Relaxed structures from a DFT study of Ti on Al's site at the antiphase boundary on (112) in RuAl (Pm-3m)

They can include metastable forms and reference structures, such as a clean host or a free molecule. Learned potentials proposed many of the starting structures, and made any amorphous part.

A guest at one site (Al79Ru80Ti), relaxed in r2SCAN:
160
Lattice="8.4377 0 0 0 10.334 0 0 -1.3438 24.4593" pbc="T T T"
Al 2.109 1.098 0.572
Al 6.328 1.098 0.572
Ru 2.11 3.682 0.574
Ru 6.328 3.682 0.574
Al 2.109 6.265 0.572
Al 6.329 6.265 0.572
Ru 2.109 8.847 0.575
Ru 6.329 8.847 0.575
Ru 0 1.953 1.789
Ru 4.219 1.953 1.79
Al 0 4.537 1.784
Al 4.219 4.536 1.788
Ru 0 7.119 1.79
Ru 4.219 7.119 1.791
Al 0 9.703 1.788
Al 4.219 9.703 1.786
Ru 2.11 0.223 3.004
Ru 6.328 0.223 3.004
Al 2.109 2.807 3.004
Al 6.328 2.807 3.004
Ru 2.109 5.391 3.006
Ru 6.328 5.391 3.006
Al 2.11 7.974 3.006
Al 6.328 7.974 3.006
Al 0 1.084 4.218
Al 4.219 1.082 4.22
Ru 0 3.668 4.214
Ru 4.219 3.665 4.221
Al 4.219 6.249 4.223
Al 0 6.25 4.224
Ru 0 8.83 4.22
Ru 4.219 8.831 4.219
Ru 2.112 1.947 5.433
Ru 6.326 1.947 5.433
Al 2.109 4.526 5.444
Al 6.329 4.526 5.444
Ru 2.109 7.11 5.438
Ru 6.328 7.11 5.438
Al 2.109 9.696 5.437
Al 6.329 9.696 5.437
Ru 0 0.224 6.644
Ru 4.219 0.219 6.646
Al 0 2.804 6.646
Al 4.219 2.796 6.671
Ru 0 5.386 6.654
Ru 4.219 5.384 6.65
Al 0 7.958 6.663
Al 4.219 7.961 6.659
Al 2.117 1.059 7.866
Al 6.321 1.059 7.866
Ru 2.105 3.648 7.877
Ru 6.333 3.648 7.877
Al 2.107 6.219 7.887
Al 6.331 6.219 7.887
Ru 2.109 8.816 7.861
Ru 6.329 8.816 7.861
Al 0 9.658 9.019
Al 4.219 9.659 9.033
Ru 0 1.902 9.11
Ru 4.219 1.913 9.132
Al 0 4.504 9.057
Al 4.219 4.505 9.051
Ru 0 7.08 9.132
Ru 4.219 7.079 9.112
Al 2.121 7.868 10.229
Al 6.317 7.868 10.229
Al 2.108 2.71 10.253
Al 6.329 2.71 10.253
Ru 2.109 0.117 10.399
Ru 6.329 0.117 10.399
Ru 2.111 5.284 10.446
Ru 6.327 5.284 10.446
Ti 0 0.967 11.44
Al 4.219 1.035 11.464
Al 0 6.159 11.467
Al 4.219 6.215 11.452
Ru 0 8.766 11.522
Ru 4.219 8.806 11.546
Ru 0 3.578 11.566
Ru 4.219 3.646 11.564
Ru 2.099 9.32 12.817
Ru 6.338 9.32 12.817
Ru 2.111 4.125 12.854
Ru 6.327 4.125 12.854
Al 2.107 6.728 12.933
Al 6.331 6.728 12.933
Al 2.113 1.573 12.974
Al 6.325 1.573 12.974
Ru 0 7.632 13.942
Ru 4.219 7.633 13.95
Ru 0 2.468 13.994
Ru 4.219 2.462 13.964
Al 0 -0.12 14.151
Al 4.219 -0.126 14.153
Al 0 5.042 14.158
Al 4.219 5.046 14.157
Ru 2.112 0.667 15.289
Ru 6.326 0.667 15.289
Ru 2.109 5.839 15.268
Ru 6.329 5.839 15.268
Al 2.107 8.417 15.33
Al 6.33 8.417 15.33
Al 2.112 3.248 15.356
Al 6.326 3.248 15.356
Al 0 1.527 16.518
Al 4.219 1.524 16.512
Ru 0 4.105 16.534
Ru 4.219 4.099 16.528
Al 0 6.698 16.501
Al 4.219 6.693 16.503
Ru 0 9.266 16.523
Ru 4.219 9.258 16.522
Al 2.11 -0.213 17.729
Al 6.328 -0.213 17.729
Ru 2.11 2.366 17.748
Ru 6.328 2.366 17.748
Al 2.112 4.958 17.725
Al 6.326 4.958 17.725
Ru 2.109 7.532 17.737
Ru 6.329 7.532 17.737
Al 0 8.391 18.949
Ru 0 0.64 18.956
Ru 4.219 0.639 18.954
Al 0 3.223 18.955
Al 4.219 3.224 18.953
Ru 0 5.809 18.952
Ru 4.219 5.809 18.952
Al 4.219 8.39 18.95
Ru 2.109 -1.081 20.17
Ru 6.328 -1.081 20.17
Al 2.11 1.502 20.171
Al 6.328 1.502 20.171
Ru 2.109 4.09 20.17
Ru 6.329 4.09 20.17
Al 2.11 6.671 20.167
Al 6.328 6.671 20.167
Al 0 -0.223 21.386
Al 4.219 -0.223 21.385
Ru 0 2.361 21.386
Ru 4.219 2.361 21.385
Al 0 4.945 21.384
Al 4.219 4.945 21.384
Ru 0 7.528 21.383
Ru 4.219 7.528 21.385
Ru 2.11 0.632 22.6
Ru 6.328 0.632 22.6
Al 2.109 3.215 22.603
Al 6.328 3.215 22.603
Ru 2.109 5.8 22.599
Ru 6.328 5.8 22.599
Al 2.109 8.382 22.604
Al 6.329 8.382 22.604
Ru 0 -1.098 23.816
Ru 4.219 -1.098 23.815
Al 0 1.486 23.818
Al 4.219 1.486 23.817
Ru 0 4.071 23.815
Ru 4.219 4.07 23.815
Al 0 6.654 23.817
Al 4.219 6.653 23.818

A guest at one site (Al79Ru80Ti), relaxed in r2SCAN:
160
Lattice="8.4377 0 0 0 10.334 0 0 -1.3438 24.4593" pbc="T T T"
Al 2.109 1.098 0.574
Al 6.328 1.098 0.571
Ru 2.109 3.682 0.575
Ru 6.328 3.682 0.574
Al 2.109 6.267 0.569
Al 6.328 6.265 0.573
Ru 2.109 8.849 0.575
Ru 6.328 8.848 0.576
Ru -0.001 1.956 1.79
Ru 4.219 1.956 1.79
Al -0.001 4.54 1.786
Al 4.22 4.54 1.786
Ru 0 7.123 1.791
Ru 4.219 7.123 1.791
Al 0 9.707 1.788
Al 4.219 9.707 1.788
Ru 2.109 0.23 3.007
Ru 6.328 0.23 3.005
Al 2.109 2.814 3.007
Al 6.328 2.814 3.008
Ru 2.109 5.4 3.001
Ru 6.328 5.398 3.007
Al 2.109 7.982 3.009
Al 6.328 7.98 3.01
Al 0.001 1.093 4.222
Al 4.218 1.093 4.222
Ru 0 3.676 4.219
Ru 4.219 3.676 4.219
Al 0 6.258 4.227
Al 4.219 6.258 4.227
Ru 0 8.841 4.223
Ru 4.219 8.841 4.223
Ru 2.109 1.961 5.442
Ru 6.328 1.956 5.437
Al 2.109 4.549 5.426
Al 6.328 4.54 5.448
Ru 2.109 7.124 5.443
Ru 6.328 7.122 5.444
Al 2.109 9.704 5.44
Al 6.328 9.706 5.44
Ru 0.002 0.234 6.65
Ru 4.217 0.234 6.65
Al 4.226 2.813 6.655
Al 8.431 2.813 6.655
Ru 0.004 5.399 6.661
Ru 4.215 5.399 6.661
Al 0.002 7.976 6.67
Al 4.217 7.976 6.67
Al 2.109 1.063 7.865
Al 6.328 1.063 7.869
Ru 2.109 3.666 7.87
Ru 6.328 3.664 7.881
Al 2.109 6.248 7.893
Al 6.328 6.241 7.896
Ru 2.109 8.837 7.877
Ru 6.328 8.834 7.868
Al 4.225 9.688 9.047
Al 8.431 9.688 9.047
Ru 4.227 1.932 9.107
Ru 8.43 1.932 9.107
Al 4.222 4.533 9.062
Al 8.435 4.533 9.062
Ru 4.22 7.106 9.13
Ru 8.436 7.106 9.13
Ti 2.109 2.717 10.221
Al 6.328 7.899 10.248
Al 6.328 2.733 10.254
Al 2.109 7.891 10.25
Ru 2.109 0.142 10.424
Ru 6.328 0.153 10.441
Ru 2.109 5.324 10.454
Ru 6.328 5.31 10.462
Al -0.001 1.061 11.455
Al 4.22 1.061 11.455
Al 0 6.232 11.462
Al 4.219 6.232 11.462
Ru 0.005 3.649 11.554
Ru 4.214 3.649 11.554
Ru 4.221 8.831 11.55
Ru 8.436 8.831 11.55
Ru 2.109 9.265 12.825
Ru 6.328 9.261 12.839
Al 2.109 1.537 12.931
Al 6.328 1.525 12.944
Ru 2.109 4.105 12.863
Ru 6.328 4.099 12.854
Al 2.109 6.683 12.946
Al 6.328 6.686 12.945
Ru 0.001 7.611 13.944
Ru 4.218 7.611 13.944
Ru 4.221 2.444 13.95
Ru 8.436 2.444 13.95
Al 0 -0.141 14.143
Al 4.219 -0.141 14.143
Al 4.221 5.029 14.153
Al 8.436 5.029 14.153
Ru 2.109 0.644 15.26
Ru 6.328 0.641 15.271
Al 2.109 3.22 15.347
Al 6.328 3.22 15.345
Ru 2.109 5.817 15.282
Ru 6.328 5.811 15.276
Al 2.109 8.391 15.335
Al 6.328 8.388 15.339
Al 0.001 1.507 16.5
Al 4.218 1.507 16.5
Ru 0 4.081 16.525
Ru 4.219 4.081 16.525
Al 4.22 6.678 16.502
Al 8.436 6.678 16.502
Ru 0.001 9.247 16.519
Ru 4.218 9.247 16.519
Al 2.109 -0.228 17.719
Al 6.328 -0.231 17.723
Ru 2.109 2.346 17.74
Ru 6.328 2.345 17.739
Al 2.109 4.936 17.727
Al 6.328 4.937 17.726
Ru 2.109 7.517 17.739
Ru 6.328 7.515 17.739
Ru 0 0.626 18.948
Ru 4.219 0.626 18.948
Al 0 3.209 18.948
Al 4.219 3.209 18.948
Ru 0 5.794 18.949
Ru 4.219 5.794 18.949
Al 0 8.378 18.947
Al 4.219 8.378 18.947
Ru 2.109 -1.09 20.166
Ru 6.328 -1.091 20.168
Al 2.109 1.49 20.167
Al 6.328 1.491 20.167
Ru 2.109 4.076 20.168
Ru 6.328 4.076 20.167
Al 2.109 6.658 20.166
Al 6.328 6.657 20.167
Al 0.001 -0.231 21.382
Al 4.218 -0.231 21.382
Ru 0 2.352 21.382
Ru 4.219 2.352 21.382
Al 0 4.936 21.382
Al 4.219 4.936 21.382
Ru 0 7.52 21.382
Ru 4.219 7.52 21.382
Ru 2.109 0.626 22.599
Ru 6.328 0.626 22.598
Al 2.109 3.209 22.602
Al 6.328 3.209 22.602
Ru 2.109 5.794 22.597
Ru 6.328 5.794 22.598
Al 2.109 8.377 22.601
Al 6.328 8.376 22.603
Ru 0 -1.1 23.814
Ru 4.219 -1.1 23.814
Al 0 1.484 23.816
Al 4.219 1.484 23.816
Ru 0 4.068 23.814
Ru 4.219 4.068 23.814
Al 0 6.651 23.817
Al 4.219 6.651 23.817

A guest at one site (Al79Ru80Ti), relaxed in r2SCAN:
160
Lattice="8.4377 0 0 0 10.334 0 0 -1.3438 24.4593" pbc="T T T"
Al 2.109 1.1 0.572
Al 6.328 1.1 0.572
Ru 2.11 3.683 0.574
Ru 6.328 3.683 0.574
Al 2.11 6.267 0.571
Al 6.328 6.267 0.571
Ru 2.11 8.851 0.574
Ru 6.328 8.851 0.574
Ru 0 1.962 1.79
Ru 4.219 1.963 1.79
Al 0 4.546 1.787
Al 4.219 4.546 1.787
Ru 0 7.132 1.783
Ru 4.219 7.13 1.791
Al 0 9.715 1.786
Al 4.219 9.713 1.789
Ru 2.109 0.24 3.008
Ru 6.328 0.24 3.008
Al 2.108 2.824 3.009
Al 6.329 2.824 3.009
Ru 2.11 5.409 3.005
Ru 6.327 5.409 3.005
Al 2.11 7.99 3.01
Al 6.328 7.99 3.01
Al 0 1.105 4.221
Al 4.219 1.107 4.224
Ru 0 3.691 4.224
Ru 4.219 3.687 4.219
Al 0 6.282 4.204
Al 4.219 6.273 4.227
Ru 0 8.858 4.22
Ru 4.219 8.856 4.224
Ru 2.104 1.972 5.444
Ru 6.333 1.972 5.444
Al 2.114 4.558 5.435
Al 6.323 4.558 5.435
Ru 2.107 7.138 5.447
Ru 6.33 7.138 5.447
Al 2.108 9.723 5.447
Al 6.329 9.723 5.447
Al 4.219 2.821 6.648
Ru 0 5.435 6.639
Ru 0 0.262 6.656
Ru 4.219 0.257 6.655
Al 0 2.835 6.661
Ru 4.219 5.42 6.659
Al 0 8.013 6.665
Al 4.219 8.003 6.671
Al 2.116 1.091 7.897
Al 6.322 1.091 7.897
Ru 2.123 3.687 7.864
Ru 6.315 3.687 7.864
Al 2.117 6.271 7.898
Al 6.321 6.271 7.898
Ru 2.109 8.859 7.876
Ru 6.329 8.859 7.876
Ti 0 4.554 9.017
Ru 0 1.952 9.115
Ru 4.219 1.985 9.128
Al 4.219 4.569 9.063
Ru 4.219 7.142 9.134
Ru 0 7.154 9.125
Al 0 9.727 9.056
Al 4.219 9.734 9.058
Al 2.1 2.759 10.255
Al 6.338 2.759 10.255
Al 2.113 7.926 10.257
Al 6.325 7.926 10.257
Ru 2.107 0.175 10.46
Ru 6.33 0.175 10.46
Ru 2.122 5.347 10.464
Ru 6.316 5.347 10.464
Al 0 1.102 11.455
Al 4.219 1.108 11.454
Al 0 6.269 11.453
Al 4.219 6.287 11.468
Ru 0 3.688 11.58
Ru 4.219 3.699 11.559
Ru 0 8.858 11.555
Ru 4.219 8.866 11.557
Ru 2.113 4.057 12.846
Ru 6.324 4.057 12.846
Ru 2.109 9.229 12.841
Ru 6.329 9.229 12.841
Al 2.106 1.48 12.944
Al 6.332 1.48 12.944
Al 2.106 6.649 12.944
Al 6.331 6.649 12.944
Ru 4.219 2.412 13.934
Ru 0 7.578 13.935
Ru 4.219 7.581 13.937
Ru 0 2.407 13.952
Al 0 -0.17 14.143
Al 4.219 -0.168 14.141
Al 0 4.997 14.145
Al 4.219 5 14.146
Ru 2.111 0.611 15.27
Ru 6.327 0.611 15.27
Al 2.112 3.189 15.34
Al 6.326 3.189 15.34
Ru 2.111 5.778 15.269
Ru 6.327 5.778 15.269
Al 2.109 8.356 15.335
Al 6.329 8.356 15.335
Al 0 1.481 16.499
Al 4.219 1.484 16.496
Ru 0 4.054 16.52
Ru 4.219 4.056 16.522
Al 0 6.65 16.495
Al 4.219 6.651 16.497
Ru 0 9.22 16.519
Ru 4.219 9.222 16.519
Al 2.109 -0.254 17.722
Al 6.328 -0.254 17.722
Ru 2.11 2.324 17.737
Ru 6.328 2.324 17.737
Al 2.109 4.913 17.722
Al 6.329 4.913 17.722
Ru 2.109 7.491 17.735
Ru 6.329 7.491 17.735
Ru 0 0.608 18.947
Ru 4.219 0.609 18.946
Al 0 3.191 18.946
Al 4.219 3.191 18.947
Ru 0 5.776 18.945
Ru 4.219 5.776 18.946
Al 0 8.359 18.946
Al 4.219 8.358 18.944
Ru 2.11 -1.106 20.165
Ru 6.328 -1.106 20.165
Al 2.109 1.476 20.166
Al 6.328 1.476 20.166
Ru 2.109 4.062 20.166
Ru 6.329 4.062 20.166
Al 2.109 6.643 20.164
Al 6.329 6.643 20.164
Al 0 -0.241 21.38
Al 4.219 -0.242 21.38
Ru 0 2.342 21.381
Ru 4.219 2.341 21.38
Al 0 4.927 21.38
Al 4.219 4.925 21.379
Ru 0 7.51 21.379
Ru 4.219 7.509 21.379
Ru 2.11 0.619 22.597
Ru 6.328 0.619 22.597
Al 2.11 3.202 22.601
Al 6.328 3.202 22.601
Ru 2.11 5.787 22.597
Ru 6.327 5.787 22.597
Al 2.109 8.369 22.6
Al 6.328 8.369 22.6
Ru 0 -1.102 23.812
Ru 4.219 -1.102 23.814
Al 0 1.481 23.816
Al 4.219 1.482 23.815
Ru 0 4.065 23.813
Ru 4.219 4.065 23.813
Al 0 6.65 23.811
Al 4.219 6.649 23.815

A guest at one site (Al79Ru80Ti), relaxed in r2SCAN:
160
Lattice="8.4377 0 0 0 10.334 0 0 -1.3438 24.4593" pbc="T T T"
Al 2.116 1.092 0.571
Al 6.322 1.092 0.571
Ru 2.126 3.675 0.563
Ru 6.312 3.675 0.563
Al 2.108 6.263 0.575
Al 6.33 6.263 0.575
Ru 2.109 8.847 0.576
Ru 6.329 8.847 0.576
Ru 0 1.944 1.791
Ru 4.219 1.967 1.792
Ti 0 4.546 1.792
Al 4.219 4.548 1.79
Ru 0 7.149 1.794
Ru 4.219 7.128 1.794
Al 0 9.714 1.79
Al 4.219 9.715 1.79
Ru 2.108 0.246 3.012
Ru 6.329 0.246 3.012
Al 2.107 2.829 3.011
Al 6.331 2.829 3.011
Ru 2.127 5.418 3.024
Ru 6.311 5.418 3.024
Al 2.116 8 3.014
Al 6.322 8 3.014
Al 0 1.101 4.233
Al 4.219 1.108 4.228
Ru 4.219 3.691 4.226
Al 0 6.27 4.224
Al 4.219 6.288 4.245
Ru 0 8.851 4.227
Ru 4.219 8.861 4.232
Ru 0 3.681 4.254
Ru 2.109 1.975 5.447
Ru 6.329 1.975 5.447
Ru 2.104 7.142 5.45
Ru 6.334 7.142 5.45
Al 2.107 9.727 5.448
Al 6.331 9.727 5.448
Al 2.115 4.558 5.456
Al 6.322 4.558 5.456
Ru 0 0.258 6.664
Ru 4.219 0.26 6.659
Al 0 2.828 6.692
Al 4.219 2.839 6.672
Ru 0 5.425 6.656
Ru 4.219 5.428 6.663
Al 0 8.006 6.677
Al 4.219 8.004 6.674
Al 2.111 1.101 7.9
Al 6.327 1.101 7.9
Ru 2.11 3.695 7.88
Ru 6.328 3.695 7.88
Al 2.108 6.267 7.901
Al 6.33 6.267 7.901
Ru 2.109 8.863 7.878
Ru 6.328 8.863 7.878
Ru 0 1.97 9.133
Ru 4.219 1.972 9.128
Al 0 4.562 9.06
Al 4.219 4.562 9.06
Ru 0 7.14 9.129
Ru 4.219 7.139 9.127
Al 0 9.727 9.061
Al 4.219 9.729 9.058
Al 2.11 2.751 10.256
Al 6.328 2.751 10.256
Al 2.111 7.919 10.254
Al 6.327 7.919 10.254
Ru 2.11 0.171 10.461
Ru 6.328 0.171 10.461
Ru 2.11 5.338 10.46
Ru 6.328 5.338 10.46
Al 0 1.099 11.456
Al 4.219 1.104 11.453
Al 0 6.267 11.453
Al 4.219 6.271 11.453
Ru 0 3.688 11.555
Ru 4.219 3.692 11.555
Ru 0 8.856 11.554
Ru 4.219 8.859 11.555
Ru 2.109 4.06 12.838
Ru 6.328 4.06 12.838
Ru 2.109 9.227 12.838
Ru 6.329 9.227 12.838
Al 2.11 1.481 12.94
Al 6.328 1.481 12.94
Al 2.109 6.648 12.939
Al 6.329 6.648 12.939
Ru 0 2.412 13.934
Ru 4.219 2.413 13.933
Ru 0 7.58 13.933
Ru 4.219 7.58 13.933
Al 0 -0.169 14.139
Al 4.219 -0.169 14.139
Al 0 4.999 14.139
Al 4.219 4.999 14.138
Ru 2.11 0.611 15.265
Ru 6.328 0.611 15.265
Al 2.109 3.189 15.333
Al 6.328 3.189 15.333
Ru 2.11 5.779 15.265
Ru 6.328 5.779 15.265
Al 2.109 8.356 15.333
Al 6.329 8.356 15.333
Al 0 1.484 16.492
Al 4.219 1.484 16.491
Ru 0 4.055 16.516
Ru 4.219 4.055 16.514
Al 0 6.653 16.487
Al 4.219 6.651 16.491
Ru 0 9.223 16.515
Ru 4.219 9.221 16.516
Al 2.11 -0.253 17.717
Al 6.328 -0.253 17.717
Ru 2.109 2.324 17.732
Ru 6.328 2.324 17.732
Al 2.11 4.914 17.716
Al 6.328 4.914 17.716
Ru 2.11 7.492 17.732
Ru 6.327 7.492 17.732
Ru 0 0.608 18.941
Ru 4.219 0.608 18.942
Al 0 3.19 18.943
Al 4.219 3.191 18.941
Ru 0 5.778 18.934
Ru 4.219 5.776 18.941
Al 0 8.359 18.94
Al 4.219 8.358 18.944
Ru 2.109 -1.106 20.161
Ru 6.328 -1.106 20.161
Al 2.107 1.477 20.162
Al 6.33 1.477 20.162
Ru 2.11 4.063 20.158
Ru 6.327 4.063 20.158
Al 2.11 6.642 20.162
Al 6.327 6.642 20.162
Al 0 -0.242 21.374
Al 4.219 -0.241 21.378
Ru 0 2.345 21.381
Ru 4.219 2.34 21.372
Al 0 4.934 21.358
Al 4.219 4.924 21.379
Ru 0 7.512 21.374
Ru 4.219 7.51 21.379
Ru 2.104 0.619 22.595
Ru 6.334 0.619 22.595
Al 2.115 3.204 22.59
Al 6.322 3.204 22.59
Ru 2.108 5.786 22.597
Ru 6.33 5.786 22.597
Al 2.107 8.369 22.6
Al 6.331 8.369 22.6
Ru 0 -1.097 23.814
Ru 4.219 -1.106 23.809
Al 0 1.486 23.818
Al 4.219 1.468 23.797
Ru 0 4.074 23.789
Ru 4.219 4.063 23.815
Al 4.219 6.648 23.815
Al 0 6.657 23.811

A guest at one site (Al79Ru80Ti), relaxed in r2SCAN:
160
Lattice="8.4377 0 0 0 10.334 0 0 -1.3438 24.4593" pbc="T T T"
Ti 2.109 1.102 0.575
Al 6.328 1.101 0.574
Ru 2.109 3.704 0.577
Ru 6.328 3.682 0.577
Al 2.109 6.268 0.574
Al 6.328 6.268 0.574
Ru 2.109 8.833 0.575
Ru 6.328 8.854 0.575
Ru 4.236 1.973 1.806
Ru 8.42 1.973 1.806
Al 4.225 4.557 1.793
Al 8.432 4.557 1.793
Ru 0.001 7.136 1.794
Ru 4.218 7.136 1.794
Al 0.002 9.719 1.79
Al 4.217 9.719 1.79
Ru 2.109 0.234 3.037
Ru 6.328 0.243 3.01
Al 2.109 2.821 3.009
Al 6.328 2.839 3.03
Ru 2.109 5.403 3.012
Ru 6.328 5.413 3.016
Al 2.109 7.985 3.017
Al 6.328 7.993 3.013
Al 4.226 1.106 4.237
Al 8.431 1.106 4.237
Ru 0.006 3.689 4.229
Ru 4.213 3.689 4.229
Al 0.002 6.275 4.227
Al 4.216 6.275 4.227
Ru 0.001 8.856 4.228
Ru 4.217 8.856 4.228
Ru 2.109 1.973 5.445
Al 6.328 4.559 5.449
Ru 6.328 7.141 5.448
Al 6.328 9.728 5.447
Ru 6.328 1.977 5.454
Al 2.109 4.559 5.453
Ru 2.109 7.139 5.453
Al 2.109 9.717 5.468
Ru 0 0.258 6.663
Ru 4.219 0.258 6.663
Al 0.002 2.836 6.674
Al 4.217 2.836 6.674
Ru 0 5.427 6.661
Ru 4.219 5.427 6.661
Al -0.001 8.005 6.674
Al 4.22 8.005 6.674
Al 2.109 1.101 7.899
Al 6.328 1.1 7.9
Ru 2.109 3.696 7.877
Ru 6.328 3.696 7.876
Al 2.109 6.266 7.902
Al 6.328 6.268 7.899
Ru 2.109 8.861 7.883
Ru 6.328 8.863 7.877
Ru -0.001 1.972 9.127
Ru 4.219 1.972 9.127
Al -0.001 4.56 9.059
Al 4.22 4.56 9.059
Ru 0 7.138 9.127
Ru 4.219 7.138 9.127
Al 0 9.727 9.061
Al 4.219 9.727 9.061
Al 2.109 2.751 10.253
Al 6.328 2.752 10.253
Al 2.109 7.917 10.257
Al 6.328 7.919 10.253
Ru 2.109 0.17 10.457
Ru 6.328 0.171 10.459
Ru 2.109 5.337 10.46
Ru 6.328 5.338 10.458
Al 0.001 1.101 11.453
Al 4.218 1.101 11.453
Al 0 6.268 11.453
Al 4.219 6.268 11.453
Ru 0 3.689 11.554
Ru 4.219 3.689 11.554
Ru 0 8.856 11.554
Ru 4.219 8.856 11.554
Ru 2.109 4.061 12.837
Ru 6.328 4.061 12.837
Ru 2.109 9.229 12.838
Ru 6.328 9.227 12.837
Al 2.109 1.483 12.94
Al 6.328 1.482 12.938
Al 2.109 6.65 12.938
Al 6.328 6.649 12.94
Ru -0.001 2.414 13.933
Ru 4.22 2.414 13.933
Ru 0 7.58 13.933
Ru 4.219 7.58 13.933
Al 0 -0.168 14.138
Al 4.219 -0.168 14.138
Al 0 4.999 14.138
Al 4.219 4.999 14.138
Ru 2.109 0.611 15.265
Ru 6.328 0.612 15.264
Al 2.109 3.191 15.329
Al 6.328 3.19 15.332
Ru 2.109 5.779 15.263
Ru 6.328 5.779 15.265
Al 2.109 8.356 15.332
Al 6.328 8.356 15.332
Al 0 1.484 16.489
Al 4.219 1.484 16.489
Ru 0 4.055 16.515
Ru 4.219 4.055 16.515
Al 0 6.651 16.49
Al 4.219 6.651 16.49
Ru 0 9.222 16.515
Ru 4.219 9.222 16.515
Al 2.109 -0.255 17.718
Al 6.328 -0.253 17.717
Ru 2.109 2.326 17.725
Ru 6.328 2.324 17.732
Al 2.109 4.914 17.715
Al 6.328 4.913 17.718
Ru 2.109 7.49 17.73
Ru 6.328 7.491 17.732
Ru 0 0.61 18.938
Ru 4.219 0.61 18.938
Al -0.001 3.191 18.943
Al 4.22 3.191 18.943
Ru 0 5.775 18.94
Ru 4.219 5.775 18.94
Al 0.002 8.359 18.942
Al 4.217 8.359 18.942
Al 2.109 1.485 20.144
Ru 2.109 -1.103 20.165
Ru 6.328 -1.107 20.157
Al 6.328 1.474 20.164
Ru 2.109 4.065 20.158
Ru 6.328 4.062 20.163
Al 2.109 6.643 20.159
Al 6.328 6.644 20.162
Al 4.225 -0.24 21.369
Al 8.432 -0.24 21.369
Ru 0.001 2.342 21.379
Ru 4.218 2.342 21.379
Al 0.003 4.926 21.379
Al 4.216 4.926 21.379
Ru 0.005 7.509 21.377
Ru 4.213 7.509 21.377
Ru 2.109 0.628 22.572
Ru 6.328 0.617 22.598
Al 2.109 3.21 22.594
Al 6.328 3.202 22.6
Ru 2.109 5.792 22.597
Ru 6.328 5.781 22.593
Al 2.109 8.373 22.602
Al 6.328 8.356 22.582
Ru 4.236 -1.111 23.802
Ru 8.421 -1.111 23.802
Al 0.002 1.478 23.817
Al 4.217 1.478 23.817
Ru 0.001 4.061 23.813
Ru 4.218 4.061 23.813
Al 4.225 6.641 23.814
Al 8.432 6.641 23.814
